Relaxed structures from a DFT study of interstitial H at the metastable form of the coincidence interface of NiAl(110) with N-terminated wurtzite AlN(000-1)

They can include metastable forms and reference structures, such as a clean host or a free molecule. Learned potentials proposed many of the starting structures, and made any amorphous part.

A slab (Al98HN44Ni54, net moment 6.8 μB), relaxed in r2SCAN with the first 38 atoms held:
197
Lattice="0 8.0993 0 -11.4542 0 0 0 0 35.63" pbc="T T F"
N -9.821 0.411 13.834
N -4.625 1.876 13.835
N -7.736 2.589 13.781
N -10.871 3.323 13.76
N -2.55 4.084 13.802
N -5.661 4.83 13.828
N -8.753 5.549 13.825
N -0.423 6.28 13.809
N -3.589 7.029 13.772
N -6.723 7.764 13.758
N -1.492 1.144 13.863
Al -2.197 5.852 14.303
Al -3.248 0.661 14.429
Al -6.376 1.395 14.372
Al -9.485 2.189 14.405
Al -10.5 5.042 14.375
Al -5.342 6.616 14.374
Al -1.157 2.929 14.454
Al -4.289 3.638 14.496
Al -7.391 4.315 14.469
Al -8.442 7.317 14.474
Al -0.1 8.026 14.504
Ni -9.312 3.598 16.742
Ni -6.408 7.71 16.663
Ni -3.569 7.716 16.778
Al -7.868 1.613 16.922
Al -4.984 1.639 16.898
Al -2.144 1.629 16.937
Ni -6.478 3.649 16.888
Ni -0.73 3.635 16.87
Ni -3.63 3.664 16.94
Ni -9.245 7.667 16.92
Al -10.753 1.602 16.951
Al -10.72 5.675 17.004
Al -7.865 5.667 16.959
Al -5.024 5.658 16.972
Al -2.141 5.668 17.018
Ni -0.677 7.699 16.954
N -6.367 1.45 6.546
N -4.283 3.671 6.541
N -10.532 5.139 6.515
N -0.119 8.079 6.5
N -3.243 0.728 6.624
N -9.49 2.199 6.629
N -1.165 2.924 6.631
N -7.407 4.399 6.618
N -2.197 5.879 6.639
N -5.324 6.611 6.552
N -8.447 7.353 6.626
Al -9.89 0.412 6.948
Al -1.443 1.11 6.947
Al -4.662 1.942 6.921
Al -5.611 4.865 6.919
Al -0.391 6.337 6.904
Al -6.646 7.802 6.928
Al -7.696 2.593 6.961
Al -10.859 3.439 6.965
Al -2.587 4.093 6.974
Al -8.842 5.564 6.952
Al -3.629 7.045 6.976
N -9.813 0.405 8.892
N -1.506 1.153 8.892
N -4.601 1.864 8.894
N -7.755 2.628 8.901
N -10.869 3.333 8.91
N -2.522 4.093 8.912
N -5.671 4.809 8.892
N -8.77 5.562 8.895
N -0.459 6.295 8.902
N -3.558 7.034 8.92
N -6.716 7.764 8.903
Al -3.238 0.702 9.441
Al -6.358 1.427 9.38
Al -9.488 2.158 9.433
Al -1.162 2.898 9.439
Al -4.288 3.632 9.395
Al -7.402 4.382 9.434
Al -10.53 5.114 9.389
Al -2.183 5.85 9.442
Al -5.333 6.575 9.38
Al -8.447 7.32 9.43
Al -0.121 8.058 9.394
N -6.363 1.452 11.326
N -9.49 2.177 11.346
N -4.291 3.659 11.337
N -10.521 5.129 11.338
N -5.331 6.599 11.326
N -8.465 7.338 11.348
N -0.123 8.087 11.344
N -3.239 0.723 11.365
N -1.17 2.917 11.353
N -7.407 4.394 11.354
N -2.197 5.866 11.37
Al -6.712 7.788 11.837
Al -9.833 0.425 11.903
Al -1.494 1.164 11.92
Al -4.625 1.907 11.886
Al -7.742 2.629 11.862
Al -10.872 3.365 11.855
Al -2.551 4.099 11.882
Al -5.661 4.844 11.888
Al -8.776 5.579 11.894
Al -0.437 6.321 11.871
Al -3.59 7.057 11.851
Al -10.715 3.633 18.893
Al -7.885 3.632 18.891
Al -5.026 3.645 18.931
Al -2.144 3.646 18.927
Al -10.716 7.691 18.939
Al -7.833 7.693 18.89
Al -5.022 7.704 18.853
Al -2.168 7.701 18.912
Ni -9.284 1.592 18.954
Ni -6.434 1.634 18.952
Ni -3.597 1.637 18.979
Ni -0.718 1.614 18.978
Ni -9.268 5.666 18.989
Ni -6.447 5.655 18.994
Ni -3.607 5.677 18.97
Ni -0.699 5.67 18.974
Ni -9.29 3.639 20.933
Ni -0.702 3.642 20.937
Ni -6.434 7.693 20.925
Ni -3.597 7.699 20.933
Al -10.721 1.618 20.967
Al -7.863 1.615 20.972
Al -5.019 1.619 20.975
Al -2.151 1.619 20.973
Ni -6.448 3.643 20.969
Ni -3.587 3.646 20.969
Al -10.726 5.665 20.974
Al -7.866 5.668 20.988
Al -5.011 5.672 20.982
Al -2.149 5.672 20.972
Ni -9.28 7.692 20.961
Ni -0.711 7.696 20.961
Ni -9.292 1.61 22.994
Ni -6.441 1.627 23
Ni -3.593 1.622 22.989
Ni -0.701 1.614 22.976
Al -10.717 3.643 22.985
Al -7.881 3.64 22.996
Al -5.021 3.643 23
Al -2.135 3.644 22.977
Ni -9.298 5.676 22.991
Ni -6.439 5.655 22.989
Ni -3.581 5.664 22.996
Ni -0.707 5.675 22.988
Al -10.719 7.694 22.988
Al -7.854 7.695 22.999
Al -5.025 7.694 22.995
Al -2.155 7.693 22.981
Al -10.713 1.62 25.001
Al -7.865 1.616 25.016
Al -5.035 1.62 25.031
Al -2.147 1.616 24.962
Ni -3.583 3.641 25.004
Ni -0.689 3.639 25.012
Al -10.734 5.668 24.995
Al -7.864 5.677 24.991
Al -5.014 5.674 25.006
Al -2.135 5.672 24.996
Ni -3.603 7.696 25.027
Ni -0.686 7.698 25.008
Ni -9.274 3.645 25.074
Ni -6.48 3.649 25.059
Ni -9.279 7.696 25.057
Ni -6.462 7.703 25.086
Ni -0.728 1.617 26.936
Ni -9.304 5.686 26.926
Ni -9.287 1.602 26.986
Ni -3.547 1.594 26.972
Al -4.999 3.637 27.007
Al -2.151 3.651 26.989
Ni -6.433 5.671 26.957
Ni -3.572 5.694 27
Ni -0.686 5.668 27.018
Al -2.124 7.686 26.981
Ni -6.499 1.636 27.051
Al -10.691 3.637 27.091
Al -10.682 7.695 27.097
Al -5.071 7.711 27.12
Al -7.899 3.628 27.249
Al -7.883 7.664 27.248
Ni -3.54 3.663 28.922
Ni -0.799 3.655 28.898
Ni -7.961 5.422 28.874
Ni -3.497 7.697 28.903
Ni -0.77 7.679 28.908
Al -10.832 1.621 28.954
Al -4.94 1.626 29.038
Ni -6.2 3.688 29.017
Al -10.61 5.642 29.014
Al -2.139 1.623 29.146
Al -5.008 5.717 29.053
Al -2.133 5.673 29.145
H -7.469 4.291 29.866

A slab (Al98HN44Ni54, net moment 6.8 μB), relaxed in r2SCAN with the first 38 atoms held:
197
Lattice="0 8.0993 0 -11.4542 0 0 0 0 35.63" pbc="T T F"
N -9.821 0.411 13.834
N -4.625 1.876 13.835
N -7.736 2.589 13.781
N -10.871 3.323 13.76
N -2.55 4.084 13.802
N -5.661 4.83 13.828
N -8.753 5.549 13.825
N -0.423 6.28 13.809
N -3.589 7.029 13.772
N -6.723 7.764 13.758
N -1.492 1.144 13.863
Al -2.197 5.852 14.303
Al -3.248 0.661 14.429
Al -6.376 1.395 14.372
Al -9.485 2.189 14.405
Al -10.5 5.042 14.375
Al -5.342 6.616 14.374
Al -1.157 2.929 14.454
Al -4.289 3.638 14.496
Al -7.391 4.315 14.469
Al -8.442 7.317 14.474
Al -0.1 8.026 14.504
Ni -9.312 3.598 16.742
Ni -6.408 7.71 16.663
Ni -3.569 7.716 16.778
Al -7.868 1.613 16.922
Al -4.984 1.639 16.898
Al -2.144 1.629 16.937
Ni -6.478 3.649 16.888
Ni -0.73 3.635 16.87
Ni -3.63 3.664 16.94
Ni -9.245 7.667 16.92
Al -10.753 1.602 16.951
Al -10.72 5.675 17.004
Al -7.865 5.667 16.959
Al -5.024 5.658 16.972
Al -2.141 5.668 17.018
Ni -0.677 7.699 16.954
N -6.366 1.45 6.546
N -4.283 3.671 6.541
N -10.532 5.139 6.515
N -0.119 8.079 6.5
N -3.243 0.728 6.624
N -9.49 2.199 6.629
N -1.164 2.924 6.631
N -7.407 4.399 6.618
N -2.197 5.879 6.639
N -5.324 6.611 6.551
N -8.446 7.353 6.626
Al -9.89 0.412 6.948
Al -1.443 1.11 6.947
Al -4.662 1.942 6.921
Al -5.611 4.865 6.918
Al -0.391 6.337 6.904
Al -6.646 7.802 6.928
Al -7.696 2.593 6.961
Al -10.859 3.439 6.965
Al -2.588 4.093 6.974
Al -8.842 5.564 6.952
Al -3.63 7.045 6.976
N -9.813 0.405 8.892
N -1.506 1.153 8.892
N -4.601 1.864 8.894
N -7.754 2.628 8.901
N -10.869 3.333 8.909
N -2.522 4.093 8.912
N -5.671 4.809 8.892
N -8.769 5.562 8.896
N -0.459 6.295 8.902
N -3.558 7.034 8.92
N -6.716 7.764 8.903
Al -3.238 0.702 9.441
Al -6.358 1.428 9.38
Al -9.488 2.158 9.433
Al -1.162 2.898 9.439
Al -4.287 3.633 9.395
Al -7.402 4.382 9.434
Al -10.53 5.114 9.389
Al -2.183 5.85 9.442
Al -5.333 6.575 9.38
Al -8.447 7.32 9.431
Al -0.121 8.058 9.394
N -6.363 1.452 11.326
N -9.49 2.177 11.346
N -4.291 3.659 11.337
N -10.521 5.129 11.337
N -5.331 6.599 11.325
N -8.465 7.338 11.349
N -0.123 8.087 11.344
N -3.239 0.723 11.366
N -1.17 2.917 11.353
N -7.407 4.394 11.354
N -2.197 5.866 11.37
Al -6.712 7.788 11.837
Al -9.833 0.425 11.903
Al -1.493 1.164 11.92
Al -4.625 1.907 11.886
Al -7.742 2.629 11.862
Al -10.872 3.365 11.854
Al -2.551 4.099 11.882
Al -5.661 4.844 11.888
Al -8.776 5.579 11.894
Al -0.437 6.321 11.872
Al -3.59 7.057 11.851
Al -10.715 3.633 18.892
Al -7.885 3.632 18.891
Al -5.026 3.645 18.93
Al -2.145 3.646 18.926
Al -10.716 7.691 18.941
Al -7.834 7.693 18.891
Al -5.023 7.705 18.852
Al -2.167 7.702 18.913
Ni -9.284 1.591 18.952
Ni -6.434 1.634 18.954
Ni -3.598 1.637 18.982
Ni -0.717 1.614 18.979
Ni -9.268 5.666 18.99
Ni -6.448 5.654 18.996
Ni -3.607 5.677 18.971
Ni -0.698 5.671 18.973
Ni -9.293 3.642 20.931
Ni -0.701 3.643 20.933
Ni -6.437 7.693 20.927
Ni -3.596 7.698 20.932
Al -10.721 1.619 20.968
Al -7.866 1.617 20.971
Al -5.019 1.619 20.976
Al -2.15 1.62 20.974
Ni -6.449 3.644 20.968
Ni -3.587 3.646 20.97
Al -10.725 5.667 20.977
Al -7.868 5.668 20.989
Al -5.012 5.673 20.981
Al -2.148 5.673 20.968
Ni -9.282 7.693 20.969
Ni -0.71 7.697 20.968
Ni -9.292 1.615 22.994
Ni -6.444 1.631 22.995
Ni -3.593 1.622 22.989
Ni -0.7 1.614 22.979
Al -10.718 3.645 22.98
Al -7.88 3.643 22.995
Al -5.021 3.645 23
Al -2.135 3.645 22.972
Ni -9.296 5.679 22.999
Ni -6.439 5.658 22.988
Ni -3.58 5.669 22.984
Ni -0.712 5.676 22.987
Al -10.719 7.695 22.994
Al -7.856 7.698 23.004
Al -5.026 7.696 22.996
Al -2.154 7.696 22.982
Al -10.713 1.62 25.002
Al -7.864 1.619 25.021
Al -5.033 1.618 25.027
Al -2.151 1.619 24.973
Ni -3.574 3.647 24.992
Ni -0.695 3.639 24.995
Al -10.739 5.668 24.989
Al -7.856 5.674 25.004
Al -5.012 5.681 25.006
Al -2.144 5.675 25.002
Ni -3.592 7.703 25.015
Ni -0.691 7.699 25.019
Ni -9.279 3.647 25.064
Ni -6.473 3.65 25.056
Ni -9.28 7.689 25.067
Ni -6.47 7.701 25.084
Ni -0.723 1.616 26.94
Ni -9.324 5.679 26.924
Ni -9.294 1.598 26.992
Ni -3.558 1.59 27.006
Al -4.971 3.642 26.976
Al -2.141 3.651 26.985
Ni -6.416 5.665 27.007
Ni -3.583 5.699 27.025
Ni -0.687 5.675 27.009
Al -2.141 7.69 27.008
Ni -6.49 1.643 27.071
Al -10.706 3.635 27.078
Al -10.687 7.697 27.107
Al -5.056 7.712 27.066
Al -7.921 3.635 27.209
Al -7.875 7.669 27.23
Ni -7.98 5.488 28.848
Ni -6.217 3.705 28.897
Ni -3.524 3.682 28.922
Ni -0.789 3.656 28.902
Ni -0.778 7.687 28.917
Al -10.836 1.63 28.963
Al -4.943 1.677 29.032
Al -10.635 5.646 29.016
Ni -3.587 7.713 28.966
Al -2.139 1.626 29.144
Al -5.017 5.709 29.087
Al -2.114 5.68 29.123
H -4.71 7.296 29.985

A slab (Al98HN44Ni54, net moment 6.8 μB), relaxed in r2SCAN with the first 38 atoms held:
197
Lattice="0 8.0993 0 -11.4542 0 0 0 0 35.63" pbc="T T F"
N -9.821 0.411 13.834
N -4.625 1.876 13.835
N -7.736 2.589 13.781
N -10.871 3.323 13.76
N -2.55 4.084 13.802
N -5.661 4.83 13.828
N -8.753 5.549 13.825
N -0.423 6.28 13.809
N -3.589 7.029 13.772
N -6.723 7.764 13.758
N -1.492 1.144 13.863
Al -2.197 5.852 14.303
Al -3.248 0.661 14.429
Al -6.376 1.395 14.372
Al -9.485 2.189 14.405
Al -10.5 5.042 14.375
Al -5.342 6.616 14.374
Al -1.157 2.929 14.454
Al -4.289 3.638 14.496
Al -7.391 4.315 14.469
Al -8.442 7.317 14.474
Al -0.1 8.026 14.504
Ni -9.312 3.598 16.742
Ni -6.408 7.71 16.663
Ni -3.569 7.716 16.778
Al -7.868 1.613 16.922
Al -4.984 1.639 16.898
Al -2.144 1.629 16.937
Ni -6.478 3.649 16.888
Ni -0.73 3.635 16.87
Ni -3.63 3.664 16.94
Ni -9.245 7.667 16.92
Al -10.753 1.602 16.951
Al -10.72 5.675 17.004
Al -7.865 5.667 16.959
Al -5.024 5.658 16.972
Al -2.141 5.668 17.018
Ni -0.677 7.699 16.954
N -6.366 1.45 6.546
N -4.283 3.671 6.541
N -10.532 5.139 6.515
N -0.119 8.079 6.5
N -3.243 0.728 6.624
N -9.49 2.199 6.629
N -1.164 2.924 6.631
N -7.407 4.399 6.618
N -2.197 5.879 6.639
N -5.324 6.611 6.552
N -8.446 7.353 6.626
Al -9.89 0.412 6.948
Al -1.443 1.11 6.947
Al -4.662 1.942 6.921
Al -5.611 4.864 6.919
Al -0.391 6.337 6.904
Al -6.646 7.802 6.928
Al -7.696 2.593 6.961
Al -10.859 3.439 6.965
Al -2.587 4.093 6.974
Al -8.842 5.564 6.952
Al -3.629 7.045 6.976
N -9.813 0.405 8.892
N -1.506 1.153 8.892
N -4.601 1.864 8.894
N -7.754 2.628 8.901
N -10.869 3.333 8.909
N -2.522 4.093 8.911
N -5.671 4.809 8.892
N -8.77 5.562 8.896
N -0.459 6.295 8.902
N -3.558 7.034 8.92
N -6.716 7.764 8.903
Al -3.238 0.702 9.441
Al -6.358 1.428 9.38
Al -9.488 2.158 9.433
Al -1.162 2.898 9.439
Al -4.287 3.633 9.395
Al -7.402 4.382 9.434
Al -10.53 5.114 9.389
Al -2.183 5.85 9.442
Al -5.333 6.575 9.38
Al -8.447 7.32 9.43
Al -0.121 8.058 9.394
N -6.363 1.452 11.326
N -9.49 2.177 11.346
N -4.291 3.659 11.337
N -10.521 5.129 11.338
N -5.331 6.599 11.326
N -8.465 7.338 11.348
N -0.123 8.087 11.344
N -3.239 0.723 11.365
N -1.17 2.917 11.353
N -7.407 4.394 11.354
N -2.197 5.866 11.37
Al -6.712 7.788 11.837
Al -9.833 0.425 11.903
Al -1.493 1.164 11.92
Al -4.625 1.907 11.886
Al -7.742 2.629 11.862
Al -10.872 3.365 11.854
Al -2.551 4.099 11.882
Al -5.661 4.844 11.888
Al -8.776 5.579 11.894
Al -0.437 6.321 11.871
Al -3.59 7.057 11.851
Al -10.716 3.633 18.893
Al -7.886 3.632 18.89
Al -5.026 3.645 18.93
Al -2.144 3.646 18.926
Al -10.715 7.691 18.941
Al -7.833 7.693 18.891
Al -5.023 7.704 18.855
Al -2.169 7.701 18.913
Ni -9.283 1.591 18.953
Ni -6.434 1.634 18.951
Ni -3.597 1.637 18.98
Ni -0.718 1.614 18.979
Ni -9.267 5.665 18.989
Ni -6.448 5.654 18.995
Ni -3.607 5.677 18.971
Ni -0.698 5.671 18.974
Ni -9.291 3.641 20.93
Ni -0.701 3.642 20.937
Ni -6.438 7.694 20.932
Ni -3.598 7.699 20.935
Al -10.72 1.618 20.967
Al -7.865 1.616 20.971
Al -5.021 1.619 20.974
Al -2.151 1.619 20.973
Ni -6.45 3.644 20.964
Ni -3.587 3.646 20.969
Al -10.724 5.666 20.976
Al -7.867 5.668 20.991
Al -5.013 5.673 20.981
Al -2.149 5.673 20.97
Ni -9.279 7.692 20.967
Ni -0.71 7.696 20.964
Ni -9.292 1.614 22.995
Ni -6.445 1.63 22.997
Ni -3.595 1.62 22.986
Ni -0.698 1.61 22.974
Al -10.719 3.644 22.982
Al -7.883 3.642 22.993
Al -5.021 3.643 22.994
Al -2.133 3.644 22.971
Ni -9.297 5.677 22.999
Ni -6.439 5.655 22.993
Ni -3.582 5.667 22.989
Ni -0.708 5.678 22.984
Al -10.715 7.694 22.989
Al -7.855 7.696 23.008
Al -5.029 7.695 22.996
Al -2.156 7.694 22.984
Al -10.716 1.619 25.008
Al -7.866 1.618 25.02
Al -5.033 1.619 25.03
Al -2.147 1.616 24.964
Ni -6.472 3.648 25.042
Ni -3.57 3.643 24.983
Ni -0.696 3.64 25.001
Al -10.741 5.668 24.999
Al -7.861 5.672 24.998
Al -5.011 5.675 25.012
Al -2.139 5.676 24.996
Ni -3.613 7.7 25.021
Ni -0.677 7.699 25.004
Ni -9.286 3.645 25.066
Ni -9.279 7.69 25.067
Ni -6.463 7.699 25.103
Ni -9.314 5.681 26.93
Ni -9.294 1.6 26.995
Ni -3.545 1.596 26.992
Ni -0.737 1.612 26.957
Al -4.977 3.643 26.973
Al -2.148 3.656 26.983
Ni -6.434 5.664 26.987
Ni -3.567 5.705 27.023
Ni -0.697 5.682 27.034
Al -2.13 7.69 26.95
Ni -6.491 1.641 27.055
Al -10.701 3.636 27.08
Al -10.688 7.697 27.115
Al -5.064 7.713 27.13
Al -7.915 3.635 27.207
Al -7.88 7.676 27.238
Ni -6.212 3.692 28.897
Ni -3.553 3.673 28.922
Ni -0.772 3.667 28.906
Ni -7.954 5.494 28.856
Ni -3.463 7.711 28.938
Ni -0.826 7.698 28.938
Al -10.824 1.627 28.963
Al -4.953 1.63 29.041
Al -10.617 5.649 29.019
Al -2.144 1.691 29.113
Al -2.14 5.628 29.108
Al -5.036 5.73 29.071
H -2.143 7.466 29.935

A slab (Al98HN44Ni54, net moment 6.8 μB), relaxed in r2SCAN with the first 38 atoms held:
197
Lattice="0 8.0993 0 -11.4542 0 0 0 0 35.63" pbc="T T F"
N -9.821 0.411 13.834
N -4.625 1.876 13.835
N -7.736 2.589 13.781
N -10.871 3.323 13.76
N -2.55 4.084 13.802
N -5.661 4.83 13.828
N -8.753 5.549 13.825
N -0.423 6.28 13.809
N -3.589 7.029 13.772
N -6.723 7.764 13.758
N -1.492 1.144 13.863
Al -2.197 5.852 14.303
Al -3.248 0.661 14.429
Al -6.376 1.395 14.372
Al -9.485 2.189 14.405
Al -10.5 5.042 14.375
Al -5.342 6.616 14.374
Al -1.157 2.929 14.454
Al -4.289 3.638 14.496
Al -7.391 4.315 14.469
Al -8.442 7.317 14.474
Al -0.1 8.026 14.504
Ni -9.312 3.598 16.742
Ni -6.408 7.71 16.663
Ni -3.569 7.716 16.778
Al -7.868 1.613 16.922
Al -4.984 1.639 16.898
Al -2.144 1.629 16.937
Ni -6.478 3.649 16.888
Ni -0.73 3.635 16.87
Ni -3.63 3.664 16.94
Ni -9.245 7.667 16.92
Al -10.753 1.602 16.951
Al -10.72 5.675 17.004
Al -7.865 5.667 16.959
Al -5.024 5.658 16.972
Al -2.141 5.668 17.018
Ni -0.677 7.699 16.954
N -6.366 1.45 6.546
N -4.283 3.671 6.541
N -10.532 5.139 6.515
N -0.119 8.079 6.5
N -3.243 0.728 6.624
N -9.49 2.199 6.629
N -1.164 2.924 6.631
N -7.407 4.399 6.618
N -2.197 5.879 6.64
N -5.324 6.611 6.551
N -8.446 7.353 6.626
Al -9.891 0.412 6.948
Al -1.443 1.11 6.947
Al -4.662 1.942 6.921
Al -5.611 4.865 6.918
Al -0.391 6.337 6.904
Al -6.646 7.802 6.928
Al -7.696 2.593 6.961
Al -10.859 3.439 6.965
Al -2.588 4.093 6.974
Al -8.842 5.564 6.952
Al -3.63 7.045 6.976
N -9.813 0.405 8.892
N -1.506 1.153 8.892
N -4.601 1.864 8.894
N -7.755 2.628 8.901
N -10.869 3.333 8.909
N -2.522 4.093 8.912
N -5.671 4.809 8.892
N -8.769 5.562 8.896
N -0.459 6.295 8.902
N -3.558 7.034 8.92
N -6.716 7.764 8.903
Al -3.238 0.702 9.441
Al -6.358 1.428 9.38
Al -9.488 2.158 9.433
Al -1.162 2.898 9.439
Al -4.287 3.633 9.395
Al -7.402 4.382 9.434
Al -10.53 5.114 9.389
Al -2.183 5.85 9.442
Al -5.333 6.575 9.38
Al -8.447 7.32 9.431
Al -0.121 8.058 9.394
N -6.363 1.452 11.326
N -9.49 2.177 11.346
N -4.291 3.659 11.337
N -10.521 5.129 11.337
N -5.331 6.599 11.325
N -8.465 7.338 11.349
N -0.123 8.087 11.344
N -3.239 0.724 11.366
N -1.17 2.917 11.352
N -7.407 4.394 11.354
N -2.196 5.866 11.37
Al -6.712 7.788 11.837
Al -9.833 0.425 11.903
Al -1.493 1.164 11.92
Al -4.625 1.907 11.886
Al -7.742 2.629 11.862
Al -10.872 3.365 11.854
Al -2.551 4.099 11.882
Al -5.661 4.844 11.888
Al -8.776 5.579 11.894
Al -0.437 6.321 11.872
Al -3.59 7.057 11.851
Al -10.715 3.633 18.892
Al -7.885 3.632 18.891
Al -5.026 3.645 18.931
Al -2.144 3.646 18.926
Al -10.715 7.691 18.939
Al -7.833 7.694 18.89
Al -5.022 7.705 18.853
Al -2.168 7.702 18.912
Ni -9.283 1.592 18.955
Ni -6.434 1.635 18.953
Ni -3.597 1.637 18.98
Ni -0.717 1.615 18.979
Ni -9.268 5.666 18.988
Ni -6.447 5.655 18.994
Ni -3.607 5.677 18.969
Ni -0.699 5.671 18.974
Ni -9.291 3.64 20.933
Ni -0.702 3.642 20.935
Ni -6.435 7.694 20.927
Ni -3.597 7.7 20.933
Al -10.721 1.619 20.968
Al -7.863 1.617 20.974
Al -5.019 1.62 20.977
Al -2.151 1.62 20.974
Ni -6.448 3.645 20.97
Ni -3.586 3.647 20.969
Al -10.726 5.667 20.974
Al -7.867 5.668 20.987
Al -5.01 5.673 20.98
Al -2.149 5.673 20.971
Ni -9.28 7.693 20.962
Ni -0.711 7.697 20.961
Ni -9.292 1.612 22.996
Ni -6.441 1.627 23.005
Ni -3.593 1.623 22.992
Ni -0.7 1.615 22.976
Al -10.717 3.644 22.985
Al -7.882 3.641 22.996
Al -5.02 3.643 22.999
Al -2.133 3.645 22.976
Ni -9.3 5.677 22.99
Ni -6.44 5.655 22.985
Ni -3.579 5.665 22.991
Ni -0.707 5.677 22.985
Al -10.719 7.695 22.989
Al -7.855 7.697 23.001
Al -5.024 7.695 22.995
Al -2.155 7.695 22.982
Al -10.712 1.622 25.003
Al -7.864 1.62 25.023
Al -5.036 1.622 25.037
Al -2.146 1.616 24.964
Ni -3.579 3.641 24.999
Ni -0.69 3.64 25.009
Al -10.736 5.67 24.995
Al -7.868 5.678 24.987
Al -5.009 5.675 24.997
Al -2.137 5.674 24.994
Ni -3.606 7.699 25.03
Ni -0.686 7.699 25.01
Ni -9.277 3.648 25.077
Ni -6.479 3.652 25.054
Ni -9.28 7.696 25.061
Ni -6.46 7.705 25.083
Ni -0.724 1.618 26.939
Ni -9.308 5.688 26.938
Ni -6.425 5.672 26.937
Ni -9.289 1.606 26.994
Ni -3.543 1.595 26.977
Al -4.985 3.64 26.999
Al -2.146 3.649 26.988
Ni -3.574 5.691 27.003
Ni -0.697 5.672 27.017
Al -2.127 7.688 26.984
Ni -6.503 1.658 27.073
Al -10.697 3.641 27.091
Al -10.685 7.699 27.098
Al -5.075 7.714 27.122
Al -7.911 3.648 27.24
Al -7.881 7.671 27.23
Ni -3.519 3.66 28.923
Ni -0.793 3.657 28.904
Ni -7.919 5.487 28.868
Ni -3.507 7.688 28.91
Ni -0.776 7.677 28.911
Al -10.835 1.619 28.96
Al -4.93 1.619 29.039
Ni -6.204 3.665 28.977
Al -10.623 5.657 29.009
Al -5.01 5.702 29.047
Al -2.137 1.618 29.148
Al -2.136 5.672 29.158
H -6.762 4.917 29.889
